Relaxed point defects in Al4MgAs4Te (Cmc21)

Each is one defect in a periodic cell, named by the atoms that it adds and removes. Nearby atoms may have rearranged, and its site needn't be the most stable one. Unless it was free, the lattice is the bulk crystal's, which may come from another functional.

Si in place of one As atom (Al192As191Mg48SiTe48, charge -1), relaxed in r2SCAN+rVV10:
480
Lattice="0 13.9686 0 0 6.9843 -13.2609 -63.2509 0 0" pbc="T T T"
Al -50.42 9.327 -13.257
Al -46.45 9.326 -13.257
Al -52.385 12.802 -13.256
Al -44.47 12.8 -13.256
Al -50.408 16.302 -13.258
Al -46.462 16.301 -13.258
Al -58.254 9.444 -13.205
Al -4.979 9.44 -13.207
Al -48.428 12.811 -13.208
Al -36.619 12.935 -13.205
Al -26.645 12.933 -13.207
Al -58.253 16.428 -13.205
Al -4.979 16.425 -13.207
Al -36.62 19.919 -13.206
Al -26.646 19.917 -13.207
As -56.395 5.826 -10.793
As -52.421 5.83 -10.787
As -48.435 5.833 -10.785
As -44.451 5.831 -10.787
As -40.487 5.821 -10.789
As -36.521 5.775 -10.787
As -26.724 5.777 -10.787
As -22.761 5.823 -10.791
As -18.79 5.829 -10.791
As -14.816 5.829 -10.791
As -10.839 5.827 -10.791
As -6.858 5.825 -10.794
As -58.357 9.267 -10.786
As -54.393 9.32 -10.787
As -50.427 9.323 -10.786
As -46.429 9.324 -10.786
As -42.458 9.324 -10.787
As -38.478 9.318 -10.795
As -24.768 9.317 -10.794
As -20.787 9.319 -10.791
As -16.809 9.321 -10.791
As -12.835 9.321 -10.791
As -8.864 9.315 -10.791
As -4.902 9.269 -10.786
As -56.407 12.809 -10.795
As -52.422 12.803 -10.787
Si -48.436 12.815 -10.792
As -44.452 12.804 -10.787
As -40.477 12.805 -10.79
As -36.515 12.759 -10.786
As -26.723 12.761 -10.786
As -22.761 12.807 -10.791
As -18.79 12.813 -10.791
As -14.816 12.814 -10.791
As -10.839 12.812 -10.791
As -6.858 12.81 -10.794
As -58.354 16.253 -10.786
As -54.387 16.292 -10.788
As -50.409 16.318 -10.788
As -46.447 16.318 -10.788
As -42.463 16.296 -10.788
As -38.48 16.303 -10.794
As -24.767 16.302 -10.794
As -20.787 16.304 -10.791
As -16.809 16.306 -10.791
As -12.835 16.305 -10.791
As -8.864 16.299 -10.791
As -4.902 16.253 -10.786
Te -0.007 8.897 -10.592
Te -34.224 8.991 -10.644
Te -29.019 8.995 -10.646
Te -31.617 12.39 -10.592
Te -60.658 12.486 -10.644
Te -2.608 12.488 -10.646
Te -0.007 15.883 -10.592
Te -34.224 15.978 -10.643
Te -29.019 15.98 -10.645
Te -31.619 19.374 -10.592
Te -60.653 19.469 -10.644
Te -2.607 19.472 -10.646
Mg -60.576 8.209 -10.089
Mg -2.665 8.215 -10.093
Mg -34.296 11.701 -10.088
Mg -28.959 11.706 -10.092
Mg -60.575 15.195 -10.089
Mg -2.664 15.2 -10.093
Mg -34.299 18.687 -10.089
Mg -28.96 18.692 -10.093
Al -56.367 8.136 -9.952
Al -52.396 8.147 -9.957
Al -44.459 8.147 -9.957
Al -40.482 8.14 -9.952
Mg -31.635 8.092 -9.992
Al -22.776 8.14 -9.951
Al -18.798 8.146 -9.952
Al -14.821 8.146 -9.952
Al -10.848 8.145 -9.951
Al -6.876 8.134 -9.95
Al -48.428 8.158 -9.963
Mg -63.243 11.583 -9.99
Al -54.398 11.641 -9.952
Al -42.478 11.645 -9.951
Al -38.502 11.627 -9.951
Al -24.749 11.626 -9.95
Al -20.777 11.637 -9.952
Al -16.803 11.639 -9.952
Al -12.827 11.638 -9.951
Al -8.848 11.632 -9.951
Al -50.374 11.666 -9.964
Al -46.498 11.666 -9.963
Al -56.367 15.117 -9.952
Al -52.382 15.121 -9.962
Al -48.428 15.075 -9.966
Al -44.472 15.122 -9.962
Al -40.482 15.121 -9.951
Mg -31.635 15.077 -9.992
Al -22.776 15.124 -9.951
Al -18.798 15.13 -9.952
Al -14.821 15.131 -9.952
Al -10.848 15.129 -9.951
Al -6.876 15.119 -9.95
Mg -63.24 18.569 -9.991
Al -54.394 18.608 -9.953
Al -50.425 18.621 -9.955
Al -46.445 18.621 -9.956
Al -42.48 18.612 -9.954
Al -38.508 18.612 -9.951
Al -24.749 18.611 -9.95
Al -20.777 18.621 -9.952
Al -16.803 18.623 -9.952
Al -12.827 18.622 -9.951
Al -8.848 18.617 -9.951
Al -36.619 8.016 -9.89
Al -26.645 8.021 -9.892
Al -58.262 11.509 -9.889
Al -4.98 11.513 -9.891
Al -36.619 15.001 -9.89
Al -26.645 15.006 -9.892
Al -58.256 18.494 -9.89
Al -4.979 18.498 -9.891
As -50.418 4.649 -7.477
As -46.439 4.648 -7.477
As -42.463 4.646 -7.477
As -20.787 4.65 -7.476
As -16.809 4.647 -7.476
As -12.835 4.648 -7.476
As -58.352 4.701 -7.47
As -54.388 4.651 -7.477
As -38.483 4.65 -7.48
As -24.768 4.652 -7.479
As -8.863 4.655 -7.475
As -4.901 4.701 -7.471
As -56.393 8.142 -7.48
As -52.415 8.141 -7.48
As -48.435 8.146 -7.48
As -44.458 8.139 -7.48
As -40.488 8.145 -7.474
As -22.762 8.147 -7.475
As -18.79 8.14 -7.476
As -14.816 8.139 -7.476
As -10.838 8.142 -7.476
As -6.858 8.144 -7.479
As -36.523 8.193 -7.471
As -26.725 8.193 -7.471
As -54.388 11.64 -7.472
As -50.423 11.629 -7.47
As -46.434 11.628 -7.469
As -42.462 11.634 -7.472
As -38.479 11.635 -7.479
As -24.768 11.636 -7.479
As -20.787 11.634 -7.476
As -16.809 11.632 -7.476
As -12.835 11.632 -7.476
As -8.863 11.639 -7.475
As -58.355 11.686 -7.47
As -4.901 11.685 -7.471
As -56.393 15.127 -7.479
As -52.408 15.122 -7.479
As -48.435 15.131 -7.473
As -44.465 15.121 -7.479
As -40.489 15.13 -7.474
As -22.762 15.131 -7.475
As -18.79 15.124 -7.476
As -14.816 15.124 -7.476
As -10.838 15.126 -7.476
As -6.858 15.129 -7.479
As -36.523 15.178 -7.471
As -26.725 15.177 -7.471
Te -34.225 4.974 -7.327
Te -29.019 4.972 -7.329
Te -0.004 5.071 -7.276
Te -60.65 8.466 -7.327
Te -2.606 8.464 -7.329
Te -31.621 8.563 -7.277
Te -34.224 11.958 -7.327
Te -29.019 11.956 -7.329
Te -0.005 12.055 -7.275
Te -2.607 15.449 -7.329
Te -60.65 15.452 -7.327
Te -31.621 15.547 -7.276
Mg -60.574 5.758 -6.774
Mg -2.662 5.753 -6.778
Mg -34.301 9.249 -6.773
Mg -28.962 9.245 -6.778
Mg -60.575 12.743 -6.772
Mg -2.663 12.737 -6.777
Mg -34.301 16.234 -6.773
Mg -28.962 16.23 -6.777
Mg -31.635 5.876 -6.676
Mg -63.239 9.368 -6.676
Mg -31.635 12.861 -6.676
Mg -63.239 16.353 -6.676
Al -56.365 5.832 -6.635
Al -52.398 5.827 -6.637
Al -48.429 5.828 -6.64
Al -44.457 5.825 -6.637
Al -40.485 5.826 -6.634
Al -22.776 5.828 -6.636
Al -18.798 5.821 -6.636
Al -14.821 5.821 -6.637
Al -10.847 5.823 -6.636
Al -6.875 5.834 -6.635
Al -26.646 5.948 -6.577
Al -36.62 5.95 -6.575
Al -54.391 9.321 -6.634
Al -50.423 9.323 -6.635
Al -46.447 9.322 -6.635
Al -42.483 9.316 -6.634
Al -38.509 9.324 -6.636
Al -24.75 9.326 -6.635
Al -20.777 9.315 -6.636
Al -16.803 9.313 -6.636
Al -12.827 9.314 -6.636
Al -8.848 9.32 -6.636
Al -58.254 9.443 -6.574
Al -4.979 9.44 -6.577
Al -56.366 12.816 -6.635
Al -52.39 12.805 -6.63
Al -48.429 12.807 -6.644
Al -44.465 12.803 -6.63
Al -40.483 12.811 -6.635
Al -22.777 12.812 -6.636
Al -18.798 12.806 -6.636
Al -14.821 12.805 -6.637
Al -10.847 12.807 -6.636
Al -6.875 12.819 -6.635
Al -36.619 12.935 -6.574
Al -26.645 12.933 -6.577
Al -54.386 16.3 -6.638
Al -50.413 16.297 -6.635
Al -46.458 16.296 -6.635
Al -42.488 16.295 -6.637
Al -38.51 16.308 -6.636
Al -24.75 16.31 -6.635
Al -20.777 16.299 -6.636
Al -16.803 16.297 -6.636
Al -12.827 16.298 -6.636
Al -8.848 16.305 -6.636
Al -58.253 16.427 -6.574
Al -4.979 16.425 -6.577
As -58.352 2.283 -4.155
As -54.385 2.332 -4.161
As -50.417 2.34 -4.162
As -46.439 2.34 -4.162
As -42.465 2.337 -4.161
As -38.482 2.334 -4.164
As -24.768 2.333 -4.164
As -20.787 2.335 -4.161
As -16.809 2.337 -4.161
As -12.835 2.337 -4.161
As -8.864 2.33 -4.16
As -4.902 2.284 -4.156
As -56.393 5.826 -4.163
As -52.412 5.828 -4.164
As -48.435 5.829 -4.168
As -44.461 5.829 -4.164
As -40.489 5.822 -4.158
As -36.523 5.775 -4.156
As -26.724 5.777 -4.156
As -22.761 5.823 -4.16
As -18.79 5.829 -4.161
As -14.816 5.829 -4.161
As -10.839 5.827 -4.16
As -6.858 5.825 -4.163
As -58.352 9.267 -4.155
As -54.383 9.315 -4.156
As -50.416 9.317 -4.162
As -46.44 9.317 -4.162
As -42.467 9.319 -4.156
As -38.483 9.318 -4.164
As -24.768 9.317 -4.164
As -20.787 9.319 -4.161
As -16.809 9.321 -4.161
As -12.835 9.321 -4.161
As -8.864 9.315 -4.16
As -4.902 9.269 -4.156
As -56.394 12.812 -4.163
As -52.415 12.815 -4.153
As -48.435 12.817 -4.159
As -44.458 12.816 -4.153
As -40.488 12.807 -4.159
As -36.522 12.76 -4.154
As -26.724 12.761 -4.156
As -22.761 12.807 -4.16
As -18.79 12.813 -4.161
As -14.816 12.814 -4.161
As -10.839 12.812 -4.161
As -6.858 12.809 -4.163
Te -31.619 5.405 -3.962
Te -60.651 5.5 -4.014
Te -2.606 5.504 -4.015
Te -0.006 8.898 -3.961
Te -34.225 8.993 -4.013
Te -29.019 8.995 -4.015
Te -31.619 12.39 -3.961
Te -60.651 12.485 -4.012
Te -2.606 12.488 -4.015
Te -0.006 15.882 -3.962
Te -34.225 15.977 -4.013
Te -29.02 15.98 -4.015
Mg -34.3 4.718 -3.459
Mg -28.961 4.723 -3.462
Mg -60.574 8.21 -3.458
Mg -2.664 8.215 -3.463
Mg -34.3 11.702 -3.458
Mg -28.96 11.707 -3.462
Mg -60.574 15.194 -3.458
Mg -2.664 15.2 -3.462
Mg -63.239 4.6 -3.362
Mg -31.635 8.092 -3.362
Mg -63.239 11.585 -3.361
Mg -31.635 15.076 -3.361
Al -58.255 4.525 -3.259
Al -4.979 4.529 -3.261
Al -54.39 4.648 -3.316
Al -38.509 4.643 -3.321
Al -24.749 4.642 -3.32
Al -8.848 4.648 -3.321
Al -50.421 4.652 -3.314
Al -46.449 4.652 -3.315
Al -42.484 4.653 -3.316
Al -20.777 4.653 -3.321
Al -16.803 4.654 -3.321
Al -12.827 4.654 -3.321
Al -36.62 8.018 -3.259
Al -26.645 8.021 -3.261
Al -56.364 8.136 -3.319
Al -52.392 8.141 -3.311
Al -48.429 8.145 -3.316
Al -44.463 8.141 -3.311
Al -40.485 8.14 -3.319
Al -22.776 8.14 -3.321
Al -18.798 8.146 -3.321
Al -14.821 8.146 -3.321
Al -10.848 8.145 -3.321
Al -6.876 8.134 -3.32
Al -58.254 11.51 -3.258
Al -4.979 11.514 -3.261
Al -54.393 11.632 -3.316
Al -50.418 11.636 -3.321
Al -46.453 11.636 -3.321
Al -42.481 11.637 -3.316
Al -38.51 11.627 -3.32
Al -24.749 11.627 -3.32
Al -20.777 11.637 -3.321
Al -16.803 11.639 -3.321
Al -12.827 11.638 -3.321
Al -8.848 11.632 -3.321
Al -36.62 15.002 -3.259
Al -26.645 15.005 -3.261
Al -56.364 15.121 -3.321
Al -52.394 15.131 -3.314
Al -48.429 15.133 -3.316
Al -44.46 15.132 -3.313
Al -40.485 15.125 -3.32
Al -22.776 15.124 -3.321
Al -18.798 15.13 -3.321
Al -14.821 15.131 -3.321
Al -10.848 15.129 -3.321
Al -6.876 15.118 -3.32
As -50.41 4.65 -0.856
As -46.446 4.649 -0.857
As -48.435 8.14 -0.858
As -56.392 1.158 -0.85
As -52.412 1.158 -0.841
As -48.435 1.16 -0.842
As -44.461 1.156 -0.841
As -40.489 1.161 -0.844
As -36.523 1.209 -0.84
As -26.725 1.209 -0.841
As -22.762 1.163 -0.845
As -18.79 1.155 -0.845
As -14.816 1.155 -0.846
As -10.838 1.158 -0.845
As -6.858 1.16 -0.849
As -20.787 4.65 -0.845
As -16.809 4.647 -0.845
As -12.835 4.648 -0.845
As -58.353 4.702 -0.841
As -54.386 4.655 -0.842
As -42.465 4.65 -0.842
As -38.482 4.65 -0.85
As -24.767 4.652 -0.849
As -8.864 4.655 -0.845
As -4.901 4.701 -0.841
As -56.391 8.144 -0.849
As -52.407 8.141 -0.838
As -44.465 8.139 -0.837
As -40.49 8.147 -0.844
As -22.762 8.147 -0.845
As -18.79 8.14 -0.845
As -14.816 8.139 -0.846
As -10.838 8.142 -0.845
As -6.858 8.144 -0.849
As -36.524 8.194 -0.84
As -26.725 8.193 -0.841
As -54.386 11.638 -0.842
As -50.415 11.637 -0.846
As -46.442 11.636 -0.847
As -42.465 11.633 -0.842
As -38.483 11.635 -0.849
As -24.767 11.636 -0.849
As -20.787 11.634 -0.845
As -16.809 11.632 -0.845
As -12.835 11.632 -0.845
As -8.863 11.639 -0.845
As -58.352 11.687 -0.84
As -4.901 11.685 -0.84
Te -60.65 1.483 -0.698
Te -2.606 1.48 -0.698
Te -34.225 4.974 -0.698
Te -29.019 4.972 -0.699
Te -60.65 8.467 -0.697
Te -2.606 8.464 -0.699
Te -34.225 11.959 -0.697
Te -29.019 11.957 -0.699
Te -31.621 1.578 -0.646
Te -0.004 5.071 -0.647
Te -31.621 8.563 -0.646
Te -0.004 12.055 -0.646
Mg -34.301 2.265 -0.143
Mg -28.962 2.261 -0.147
Mg -60.574 5.758 -0.143
Mg -2.662 5.753 -0.148
Mg -34.301 9.25 -0.143
Mg -28.962 9.245 -0.147
Mg -60.574 12.743 -0.143
Mg -2.662 12.737 -0.147
Al -54.392 2.338 -0.002
Al -42.482 2.332 -0.002
Al -38.51 2.34 -0.006
Al -24.75 2.342 -0.005
Al -20.777 2.331 -0.006
Al -16.803 2.329 -0.006
Al -12.827 2.329 -0.006
Al -8.848 2.336 -0.005
Mg -63.238 2.384 -0.046
Al -56.365 5.833 -0.005
Al -40.484 5.827 -0.004
Al -22.777 5.828 -0.005
Al -18.798 5.821 -0.006
Al -14.821 5.821 -0.006
Al -10.847 5.823 -0.006
Al -6.875 5.834 -0.005
Mg -31.635 5.877 -0.046
Al -54.388 9.319 -0.001
Al -42.486 9.314 -0.001
Al -38.511 9.325 -0.005
Al -24.75 9.326 -0.005
Al -20.777 9.315 -0.006
Al -16.803 9.313 -0.006
Al -12.826 9.314 -0.006
Al -8.848 9.321 -0.005
Mg -63.239 9.369 -0.046
Al -56.365 12.817 -0.004
Al -52.394 12.81 -0.001
Al -48.429 12.813 0.001
Al -44.461 12.809 0
Al -40.485 12.811 -0.004
Al -22.776 12.812 -0.005
Al -18.798 12.806 -0.006
Al -14.821 12.805 -0.006
Al -10.847 12.807 -0.006
Al -6.875 12.818 -0.005
Mg -31.635 12.861 -0.046
